Relaxed crystal structures

BeSnGeO4 (Cm), relaxed in r2SCAN:
{"group": "Cm", "cell": {"a": 8.348, "b": 5.382, "c": 4.805, "beta": 121.57}, "sites": [["Be", "2a", 0, 0, 0], ["Sn", "2a", 0.2469, 0, 0.6918], ["Ge", "2a", 0.7529, 0, 0.2596], ["O", "2a", 0.7932, 0, 0.9409], ["O", "2a", 0.9744, 0, 0.6401], ["O", "4b", 0.1328, 0.2296, 0.2518]]}

CaGe2O5 (C2/c), relaxed in r2SCAN:
{"group": "C2/c", "cell": {"a": 6.559, "b": 8.786, "c": 6.887, "beta": 113.22}, "sites": [["Ca", "4e", 0, 0.1709, 0.25], ["Ge", "4b", 0.5, 0, 0.5], ["Ge", "4e", 0, 0.185, 0.75], ["O", "4e", 0.5, 0.0689, 0.75], ["O", "8f", 0.1934, 0.06, 0.9266], ["O", "8f", 0.3945, 0.2019, 0.3983]]}

Sr3Ti2Ge3O11 (Cmmm), relaxed in r2SCAN:
{"group": "Cmmm", "cell": {"a": 3.905, "b": 23.913, "c": 5.445}, "sites": [["Ge", "2a", 0, 0, 0], ["O", "2b", 0.5, 0, 0], ["Sr", "2c", 0.5, 0, 0.5], ["O", "8n", 0, 0.056, 0.2434], ["Ti", "4j", 0, 0.1158, 0.5], ["O", "4j", 0, 0.6106, 0.5], ["Sr", "4i", 0, 0.6077, 0], ["O", "8n", 0, 0.171, 0.2393], ["Ge", "4i", 0, 0.2206, 0]]}

SrGe3O6 (P-31c), relaxed in r2SCAN:
{"group": "P-31c", "cell": {"a": 5.19, "c": 11.018}, "sites": [["Ge", "2b", 0, 0, 0], ["Ge", "4f", "1/3", "2/3", 0.1358], ["Sr", "2d", "2/3", "1/3", 0.25], ["O", "12i", 0.2843, 0.3132, 0.0994]]}

Ge2O3 (R-3c), relaxed in r2SCAN:
{"group": "R-3c", "cell": {"a": 5.14, "c": 22.162}, "sites": [["Ge", "12c", 0, 0, 0.0547], ["O", "18e", 0.3645, 0, 0.25]]}

MgGe3O6 (R-3), relaxed in r2SCAN:
{"group": "R-3", "cell": {"a": 4.899, "c": 34.342}, "sites": [["Mg", "6c", 0, 0, 0.3223], ["Ge", "6c", 0, 0, 0.0642], ["Ge", "6c", 0, 0, 0.4035], ["Ge", "6c", 0, 0, 0.207], ["O", "18f", 0.6536, 0.6981, 0.036], ["O", "18f", 0.6733, 0.9906, 0.097]]}

Sr4Ti2Ge3O10 (C2/m), relaxed in r2SCAN:
{"group": "C2/m", "cell": {"a": 32.966, "b": 3.894, "c": 3.92, "beta": 90.65}, "sites": [["Ge", "2a", 0, 0, 0], ["O", "2b", 0, 0.5, 0], ["O", "2c", 0, 0, 0.5], ["O", "4i", 0.0562, 0, 0.0044], ["Sr", "4i", 0.5562, 0, 0.5078], ["Ti", "4i", 0.116, 0, 0.0198], ["O", "4i", 0.6165, 0, 0.0165], ["O", "4i", 0.1163, 0, 0.511], ["O", "4i", 0.1762, 0, -0.0026], ["Sr", "4i", 0.6703, 0, 0.5366], ["Ge", "4i", 0.2337, 0, 0.1657]]}

GaGe2O5 (C2), relaxed in r2SCAN:
{"group": "C2", "cell": {"a": 9.811, "b": 5.666, "c": 9.744, "beta": 90.28}, "sites": [["Ge", "2a", 0, 0.5, 0], ["Ge", "4c", 0.25, 0.2498, -0.0001], ["Ge", "2b", 0, 0.199, 0.5], ["Ga", "4c", 0.0008, -0.0006, 0.1855], ["O", "4c", 0.1753, -0.0001, 0.1047], ["O", "4c", 0.9131, 0.2622, 0.1049], ["O", "4c", 0.9131, 0.7376, 0.1046], ["O", "4c", 0.6672, -0.0003, 0.0993], ["O", "4c", 0.0013, -0.0141, 0.3654]]}

GaGe3O6 (Pmn21), relaxed in r2SCAN:
{"group": "Pmn2_1", "cell": {"a": 2.885, "b": 17.154, "c": 4.551}, "sites": [["Ge", "2a", 0, 0.0631, -0.001], ["Ge", "2a", 0, 0.8104, 0], ["Ga", "2a", 0, 0.3074, 1.0058], ["Ge", "2a", 0, 0.5147, 0.3693], ["O", "2a", 0, 0.1396, 0.3083], ["O", "2a", 0, 0.9875, 0.6852], ["O", "2a", 0, 0.8865, 0.3115], ["O", "2a", 0, 0.7279, 0.7323], ["O", "2a", 0, 0.2383, 0.6927], ["O", "2a", 0, 0.6191, 0.3834]]}

CdGe2O5 (C2/c), relaxed in r2SCAN:
{"group": "C2/c", "cell": {"a": 6.554, "b": 8.698, "c": 6.944, "beta": 113.89}, "sites": [["Cd", "4e", 0, 0.1731, 0.25], ["Ge", "4b", 0.5, 0, 0.5], ["Ge", "4e", 0, 0.1824, 0.75], ["O", "4e", 0.5, 0.0712, 0.75], ["O", "8f", 0.1935, 0.0547, 0.924], ["O", "8f", 0.3942, 0.2027, 0.3952]]}
